Relaxed point defects in InS (I4/mmm)

Each is one defect in a periodic cell, named by the atoms that it adds and removes. Nearby atoms may have rearranged, and its site needn't be the most stable one. Unless it was free, the lattice is the bulk crystal's, which may come from another functional.

One interstitial Mg atom (In24MgS24, charge +2), loosely relaxed in r2SCAN:
49
Lattice="7.9621 -7.9621 0 0 0 -11.2717 9.9527 1.9905 -5.6359" pbc="T T T"
In 9.952 1.715 -15.55
In 14.055 -2.332 -15.537
S 11.94 -0.009 -15.168
S 13.987 -5.97 -13.039
S 17.839 -5.96 -13.026
S 9.934 -5.92 -13.026
S 5.948 -1.954 -13.003
S 10.007 -1.973 -12.974
In 7.965 -3.634 -12.714
In 3.98 0.375 -12.667
In 11.898 -3.752 -12.583
In 7.945 0.276 -12.581
In 7.985 -4.251 -9.96
In 4.018 -0.224 -9.964
In 11.951 -4.348 -9.877
In 15.932 -4.221 -9.898
In 11.85 -0.259 -9.94
In 7.97 -0.339 -9.84
S 5.925 -1.992 -9.564
S 6.049 -5.975 -9.519
S 9.905 -5.963 -9.507
S 13.955 -6.011 -9.525
S 9.978 -2.02 -9.539
S 13.853 -2.038 -9.506
S 9.934 1.961 -9.531
S 3.984 -3.97 -7.377
S 11.954 -3.996 -7.355
S 7.94 -3.902 -7.368
S 3.864 0.076 -7.427
S 7.935 -0.046 -7.306
In 10.44 -1.852 -7.074
In 5.501 -1.809 -7.094
In 14.12 -5.797 -7.015
In 5.982 -5.681 -6.992
In 9.928 -5.642 -6.992
In 1.872 -1.632 -7.011
Mg 7.965 -1.973 -5.648
In 13.957 -6.286 -4.284
In 9.783 -6.147 -4.261
In 10.407 -2.165 -4.17
In 5.515 -2.125 -4.199
S 7.992 -3.908 -3.979
S 7.99 -0.062 -3.905
S 3.977 0.02 -3.917
S 12.062 -4.041 -3.846
S 6.002 -5.926 -1.753
S 2.081 -1.928 -1.771
In 7.966 -7.726 -1.387
In 4.083 -3.724 -1.336

One interstitial Mg atom (In24MgS24), relaxed in r2SCAN:
49
Lattice="7.9621 -7.9621 0 0 0 -11.2717 9.9527 1.9905 -5.6359" pbc="T T T"
In 14.097 -2.184 -15.519
In 10.003 1.842 -15.538
S 17.881 -5.956 -13.009
S 13.983 -5.937 -13.037
S 10.004 -1.967 -13.003
S 13.929 -1.993 -12.984
S 9.947 -5.931 -12.942
S 5.974 -1.97 -12.861
In 11.895 -3.854 -12.661
In 7.98 -3.743 -12.675
In 7.953 0.18 -12.664
In 3.994 0.277 -12.642
In 11.974 -4.22 -9.91
In 8.012 -4.122 -9.888
In 15.995 -4.067 -9.89
In 7.991 -0.199 -9.875
In 4.072 -0.082 -9.889
In 11.903 -0.129 -9.918
S 10.001 -1.97 -9.688
S 13.982 -5.973 -9.609
S 2.037 -1.949 -9.568
S 9.948 -5.966 -9.511
S 6.043 -5.947 -9.548
S 5.96 -1.976 -9.54
S 13.895 -2.001 -9.536
S 11.99 -3.977 -7.38
S 7.975 -3.942 -7.297
S 3.893 0.047 -7.332
S 8.002 0.012 -7.334
In 10.38 -1.907 -7.188
In 14.087 -5.884 -7.069
In 5.53 -1.89 -7.051
In 5.955 -5.788 -7.018
In 9.964 -5.735 -6.979
In 1.866 -1.746 -7.033
Mg 7.986 -1.974 -5.651
In 13.965 -6.161 -4.299
In 9.846 -6.018 -4.21
In 10.425 -2.051 -4.222
In 5.604 -2.025 -4.089
S 7.99 -0.005 -3.985
S 7.976 -7.947 -3.916
S 7.967 -3.952 -3.946
S 12.07 -3.989 -3.945
S 3.983 0.039 -3.9
S 6.001 -5.945 -1.733
S 2.077 -1.933 -1.749
In 7.942 -7.837 -1.393
In 4.074 -3.819 -1.368

One interstitial Mg atom (In24MgS24, charge +1, atomic moments summing to 0.7 μB), relaxed in r2SCAN:
49
Lattice="7.9621 -7.9621 0 0 0 -11.2717 9.9527 1.9905 -5.6359" pbc="T T T"
In 14.064 -2.269 -15.527
In 9.953 1.757 -15.545
S 13.977 -5.966 -13.031
S 17.857 -5.965 -13.015
S 9.933 -5.937 -12.983
S 10 -1.984 -12.981
S 5.955 -1.97 -12.922
In 7.964 -3.691 -12.697
In 3.978 0.323 -12.663
In 11.893 -3.797 -12.609
In 7.939 0.234 -12.613
In 11.953 -4.295 -9.885
In 7.992 -4.205 -9.934
In 15.95 -4.158 -9.898
In 7.967 -0.284 -9.851
In 4.03 -0.176 -9.937
In 11.872 -0.206 -9.927
S 13.96 -5.996 -9.565
S 1.997 -1.984 -9.551
S 5.93 -1.987 -9.565
S 9.977 -2.001 -9.625
S 6.036 -5.969 -9.532
S 9.915 -5.967 -9.514
S 13.864 -2.031 -9.517
S 9.944 1.978 -9.534
S 3.979 -3.979 -7.358
S 11.968 -3.994 -7.363
S 3.866 0.052 -7.397
S 7.957 -3.925 -7.343
S 7.968 -0.026 -7.318
In 5.523 -1.852 -7.08
In 10.387 -1.89 -7.137
In 14.096 -5.853 -7.037
In 5.977 -5.727 -7.003
In 9.949 -5.695 -6.986
In 1.865 -1.701 -7.018
Mg 7.964 -1.982 -5.638
In 13.944 -6.236 -4.287
In 9.794 -6.08 -4.238
In 10.404 -2.122 -4.195
In 5.543 -2.078 -4.138
S 7.968 -3.942 -3.959
S 12.063 -4.023 -3.877
S 3.961 0.024 -3.913
S 7.973 -0.044 -3.932
S 2.064 -1.939 -1.759
S 5.988 -5.947 -1.744
In 7.942 -7.779 -1.379
In 4.06 -3.767 -1.349
